Relaxed structures from a DFT study of CH3C(CH)OH adsorbed on Si-terminated NiSi2(111)

They can include metastable forms and reference structures, such as a clean host or a free molecule. Learned potentials proposed many of the starting structures, and made any amorphous part.

A slab (C3H5Ni36OSi72), relaxed in rev-vdW-DF2 with the first 54 atoms held:
117
Lattice="11.5344 0 0 -5.7672 9.9891 0 0 0 30" pbc="T T F"
Si 0 2.22 6
Si 3.845 2.22 6
Si 7.69 2.22 6
Si -1.922 5.55 6
Si 1.922 5.55 6
Si 5.767 5.55 6
Si -3.845 8.879 6
Si 0 8.879 6
Si 3.845 8.879 6
Ni 1.922 1.11 6.785
Ni 5.767 1.11 6.785
Ni 9.612 1.11 6.785
Ni 0 4.44 6.785
Ni 3.845 4.44 6.785
Ni 7.69 4.44 6.785
Ni -1.922 7.769 6.785
Ni 1.922 7.769 6.785
Ni 5.767 7.769 6.785
Si 0 0 7.57
Si 3.845 0 7.57
Si 7.69 0 7.57
Si -1.922 3.33 7.57
Si 1.922 3.33 7.57
Si 5.767 3.33 7.57
Si -3.845 6.659 7.57
Si 0 6.659 7.57
Si 3.845 6.659 7.57
Si 1.922 1.11 9.139
Si 5.767 1.11 9.139
Si 9.612 1.11 9.139
Si 0 4.44 9.139
Si 3.845 4.44 9.139
Si 7.69 4.44 9.139
Si -1.922 7.769 9.139
Si 1.922 7.769 9.139
Si 5.767 7.769 9.139
Ni 0 0 9.924
Ni 3.845 0 9.924
Ni 7.69 0 9.924
Ni -1.922 3.33 9.924
Ni 1.922 3.33 9.924
Ni 5.767 3.33 9.924
Ni -3.845 6.659 9.924
Ni 0 6.659 9.924
Ni 3.845 6.659 9.924
Si 0 2.22 10.709
Si 3.845 2.22 10.709
Si 7.69 2.22 10.709
Si -1.922 5.55 10.709
Si 1.922 5.55 10.709
Si 5.767 5.55 10.709
Si -3.845 8.879 10.709
Si 0 8.879 10.709
Si 3.845 8.879 10.709
Si -1.892 3.31 12.273
Si 1.958 3.308 12.273
Si 5.8 3.311 12.278
Si -3.813 6.64 12.274
Si 0.036 6.638 12.263
Si 3.881 6.64 12.273
Si -5.734 9.97 12.277
Si -1.89 9.971 12.274
Si 1.954 9.972 12.273
Ni 0.034 2.203 13.059
Ni 3.881 2.199 13.069
Ni 7.724 2.2 13.07
Ni -1.88 5.533 13.055
Ni 1.959 5.528 13.058
Ni 5.803 5.528 13.069
Ni -3.806 8.857 13.062
Ni 0.036 8.85 13.055
Ni 3.876 8.857 13.059
Si 5.806 1.083 13.835
Si 0.039 4.419 13.85
Si 7.732 4.42 13.835
Si 1.96 7.745 13.85
Si 1.957 1.087 13.852
Si 9.65 1.088 13.851
Si 3.884 4.417 13.851
Si -1.883 7.746 13.853
Si 5.804 7.75 13.852
Si 0.048 2.193 15.439
Si -1.864 5.519 15.431
Si 1.982 5.515 15.434
Si -3.785 8.844 15.446
Si 0.056 8.844 15.431
Si 3.892 8.851 15.439
Si 3.896 2.185 15.469
Si 7.737 2.192 15.474
Si 5.822 5.523 15.469
Ni 5.818 1.062 16.115
Ni 7.756 4.418 16.115
Ni 1.966 1.074 16.158
Ni 9.668 1.077 16.156
Ni 0.059 4.41 16.159
Ni 3.894 4.411 16.153
Ni -1.864 7.735 16.163
Ni 1.977 7.732 16.159
Ni 5.819 7.749 16.158
Si -1.876 3.309 16.89
Si 1.979 3.296 16.885
Si 5.819 3.3 16.945
Si -3.791 6.619 16.894
Si 0.055 6.627 16.862
Si 3.902 6.627 16.885
Si -5.718 9.96 16.869
Si -1.861 9.962 16.894
Si 1.964 9.959 16.89
H 3.882 4.415 18.69
C 6.032 3.174 18.77
H 6.946 2.643 19.063
O 4.088 4.293 19.65
C 5.253 3.62 19.792
C 5.582 3.424 21.237
H 6.525 2.88 21.36
H 4.773 2.865 21.732
H 5.656 4.399 21.741

A slab (C3H5Ni36OSi72), relaxed in rev-vdW-DF2 with the first 54 atoms held:
117
Lattice="11.5344 0 0 -5.7672 9.9891 0 0 0 30" pbc="T T F"
Si 0 2.22 6
Si 3.845 2.22 6
Si 7.69 2.22 6
Si -1.922 5.55 6
Si 1.922 5.55 6
Si 5.767 5.55 6
Si -3.845 8.879 6
Si 0 8.879 6
Si 3.845 8.879 6
Ni 1.922 1.11 6.785
Ni 5.767 1.11 6.785
Ni 9.612 1.11 6.785
Ni 0 4.44 6.785
Ni 3.845 4.44 6.785
Ni 7.69 4.44 6.785
Ni -1.922 7.769 6.785
Ni 1.922 7.769 6.785
Ni 5.767 7.769 6.785
Si 0 0 7.57
Si 3.845 0 7.57
Si 7.69 0 7.57
Si -1.922 3.33 7.57
Si 1.922 3.33 7.57
Si 5.767 3.33 7.57
Si -3.845 6.659 7.57
Si 0 6.659 7.57
Si 3.845 6.659 7.57
Si 1.922 1.11 9.139
Si 5.767 1.11 9.139
Si 9.612 1.11 9.139
Si 0 4.44 9.139
Si 3.845 4.44 9.139
Si 7.69 4.44 9.139
Si -1.922 7.769 9.139
Si 1.922 7.769 9.139
Si 5.767 7.769 9.139
Ni 0 0 9.924
Ni 3.845 0 9.924
Ni 7.69 0 9.924
Ni -1.922 3.33 9.924
Ni 1.922 3.33 9.924
Ni 5.767 3.33 9.924
Ni -3.845 6.659 9.924
Ni 0 6.659 9.924
Ni 3.845 6.659 9.924
Si 0 2.22 10.709
Si 3.845 2.22 10.709
Si 7.69 2.22 10.709
Si -1.922 5.55 10.709
Si 1.922 5.55 10.709
Si 5.767 5.55 10.709
Si -3.845 8.879 10.709
Si 0 8.879 10.709
Si 3.845 8.879 10.709
Si -1.891 3.309 12.273
Si 1.956 3.308 12.273
Si 5.801 3.311 12.277
Si -3.813 6.639 12.274
Si 0.032 6.637 12.264
Si 3.879 6.641 12.274
Si -5.734 9.97 12.277
Si -1.888 9.972 12.274
Si 1.957 9.972 12.274
Ni 0.034 2.203 13.061
Ni 3.88 2.2 13.067
Ni 7.726 2.201 13.067
Ni -1.885 5.529 13.061
Ni 1.953 5.53 13.057
Ni 5.803 5.529 13.066
Ni 0.037 8.849 13.051
Ni -3.805 8.858 13.061
Ni 3.877 8.858 13.062
Si 5.806 1.083 13.825
Si 3.881 4.419 13.839
Si 7.727 4.417 13.848
Si -1.881 7.746 13.848
Si 1.958 1.089 13.853
Si 9.652 1.088 13.854
Si 0.038 4.418 13.854
Si 1.96 7.745 13.853
Si 5.805 7.75 13.851
Si 0.058 2.195 15.444
Si -1.871 5.515 15.438
Si 1.975 5.519 15.434
Si -3.78 8.85 15.443
Si 0.06 8.844 15.426
Si 3.896 8.846 15.447
Si 3.904 2.19 15.47
Si 7.75 2.188 15.467
Si 5.82 5.522 15.462
Ni 5.828 1.06 16.102
Ni 3.892 4.42 16.122
Ni 7.744 4.415 16.14
Ni 1.975 1.077 16.16
Ni 9.678 1.077 16.16
Ni 0.052 4.411 16.165
Ni -1.857 7.738 16.156
Ni 1.977 7.736 16.164
Ni 5.827 7.747 16.157
Si -1.879 3.303 16.896
Si 1.987 3.306 16.895
Si 5.823 3.273 16.946
Si -3.774 6.629 16.874
Si 0.057 6.63 16.863
Si 3.897 6.62 16.893
Si -5.71 9.96 16.869
Si -1.852 9.965 16.889
Si 1.968 9.965 16.893
H 6.196 5.568 18.576
C 5.682 3.127 18.784
H 5.519 2.107 19.145
O 5.87 5.419 19.492
C 5.671 4.102 19.731
C 5.408 3.861 21.183
H 5.22 2.801 21.382
H 4.534 4.45 21.503
H 6.264 4.201 21.785

A slab (C3H5Ni36OSi72), relaxed in rev-vdW-DF2 with the first 54 atoms held:
117
Lattice="11.5344 0 0 -5.7672 9.9891 0 0 0 30" pbc="T T F"
Si 0 2.22 6
Si 3.845 2.22 6
Si 7.69 2.22 6
Si -1.922 5.55 6
Si 1.922 5.55 6
Si 5.767 5.55 6
Si -3.845 8.879 6
Si 0 8.879 6
Si 3.845 8.879 6
Ni 1.922 1.11 6.785
Ni 5.767 1.11 6.785
Ni 9.612 1.11 6.785
Ni 0 4.44 6.785
Ni 3.845 4.44 6.785
Ni 7.69 4.44 6.785
Ni -1.922 7.769 6.785
Ni 1.922 7.769 6.785
Ni 5.767 7.769 6.785
Si 0 0 7.57
Si 3.845 0 7.57
Si 7.69 0 7.57
Si -1.922 3.33 7.57
Si 1.922 3.33 7.57
Si 5.767 3.33 7.57
Si -3.845 6.659 7.57
Si 0 6.659 7.57
Si 3.845 6.659 7.57
Si 1.922 1.11 9.139
Si 5.767 1.11 9.139
Si 9.612 1.11 9.139
Si 0 4.44 9.139
Si 3.845 4.44 9.139
Si 7.69 4.44 9.139
Si -1.922 7.769 9.139
Si 1.922 7.769 9.139
Si 5.767 7.769 9.139
Ni 0 0 9.924
Ni 3.845 0 9.924
Ni 7.69 0 9.924
Ni -1.922 3.33 9.924
Ni 1.922 3.33 9.924
Ni 5.767 3.33 9.924
Ni -3.845 6.659 9.924
Ni 0 6.659 9.924
Ni 3.845 6.659 9.924
Si 0 2.22 10.709
Si 3.845 2.22 10.709
Si 7.69 2.22 10.709
Si -1.922 5.55 10.709
Si 1.922 5.55 10.709
Si 5.767 5.55 10.709
Si -3.845 8.879 10.709
Si 0 8.879 10.709
Si 3.845 8.879 10.709
Si -1.893 3.313 12.274
Si 1.955 3.308 12.278
Si 5.797 3.304 12.278
Si -3.814 6.637 12.273
Si 3.871 6.64 12.274
Si 0.029 6.653 12.268
Si -5.733 9.966 12.271
Si -1.883 9.965 12.279
Si 1.957 9.974 12.274
Ni 1.937 5.539 13.045
Ni 0.03 2.196 13.051
Ni 3.882 2.188 13.066
Ni 7.722 2.201 13.064
Ni -1.885 5.537 13.061
Ni 5.797 5.526 13.061
Ni -3.808 8.85 13.065
Ni 0.051 8.865 13.085
Ni 3.879 8.858 13.053
Si 1.955 1.083 13.85
Si 3.859 4.415 13.821
Si 7.727 4.421 13.833
Si 5.81 1.094 13.882
Si 9.646 1.086 13.854
Si 0.035 4.416 13.85
Si 1.971 7.746 13.884
Si 5.803 7.746 13.852
Si -1.873 7.754 13.861
Si 0.051 2.182 15.421
Si -1.867 5.531 15.441
Si 1.948 5.534 15.42
Si 5.794 5.496 15.426
Si -3.784 8.815 15.447
Si 3.912 8.885 15.432
Si 3.903 2.162 15.462
Si 7.76 2.189 15.461
Si 0.104 8.854 15.477
Ni 3.806 4.367 16.084
Ni 7.742 4.42 16.118
Ni 1.967 1.037 16.152
Ni 5.847 1.099 16.199
Ni 9.683 1.095 16.166
Ni 0.041 4.412 16.159
Ni -1.827 7.746 16.165
Ni 2.048 7.721 16.21
Ni 5.813 7.709 16.16
Si -1.886 3.314 16.883
Si 1.923 3.251 16.864
Si 5.807 3.37 16.942
Si -3.766 6.632 16.891
Si 0.09 6.63 16.915
Si -5.723 9.927 16.888
Si -1.85 9.963 16.896
Si 2.002 9.957 16.929
Si 3.969 6.574 17.004
C 3.952 5.033 18.056
C 5.106 4.19 18.638
H 3.039 4.97 18.676
H 6.393 5.664 18.857
H 3.876 2.433 19.035
O 6.051 4.919 19.394
C 4.587 3.093 19.556
H 5.421 2.485 19.933
H 4.071 3.553 20.416
